Relaxed point defects in InAg2Y3 (P-3m1)

Each is one defect in a periodic cell, named by the atoms that it adds and removes. Nearby atoms may have rearranged, and its site needn't be the most stable one. Unless it was free, the lattice is the bulk crystal's, which may come from another functional.

One In vacancy (Ag16In7Y24), relaxed in r2SCAN:
47
Lattice="5.1795 8.9711 0 5.1795 -8.9711 0 0 -17.9422 -12.8025" pbc="T T T"
Y 2.503 -16.497 -11.679
Y 7.856 -16.497 -11.679
Y 5.179 -11.861 -11.679
Y 5.179 -20.933 -11.648
Ag 5.179 -23.897 -10.751
Ag 2.612 -19.451 -10.751
Ag 7.746 -19.451 -10.751
Ag 5.179 -14.952 -10.842
Y 5.179 -17.903 -9.616
Y 2.624 -13.476 -9.616
Y 7.735 -13.476 -9.616
Y 5.179 -8.971 -9.641
Ag 5.179 -2.99 -8.519
Ag 5.179 -11.965 -8.412
Ag 2.586 -7.474 -8.412
Ag 7.773 -7.474 -8.412
Y 2.587 -10.468 -7.581
Y 7.772 -10.468 -7.581
Y 5.179 -5.978 -7.581
Y 5.179 -14.952 -7.538
In 2.59 -13.457 -6.401
In 0 -8.971 -6.401
In 5.179 -8.971 -6.401
In 2.59 -4.486 -6.401
Y 5.179 -2.99 -5.264
Y 5.179 -11.965 -5.221
Y 2.587 -7.474 -5.221
Y 7.772 -7.474 -5.221
Ag 2.586 -10.468 -4.391
Ag 7.773 -10.468 -4.391
Ag 5.179 -5.977 -4.391
Ag 5.179 -14.952 -4.283
Y 5.179 -8.971 -3.162
Y 2.624 -4.466 -3.187
Y 7.735 -4.466 -3.187
Y 5.179 -0.039 -3.187
Ag 2.612 1.508 -2.052
Ag 7.746 1.508 -2.052
Ag 5.179 5.954 -2.052
Ag 5.179 -2.99 -1.96
Y 5.179 2.99 -1.155
Y 5.179 -6.081 -1.123
Y 2.503 -1.445 -1.123
Y 7.856 -1.445 -1.123
In 2.59 -4.486 0
In 5.179 0 0
In 2.59 4.486 0
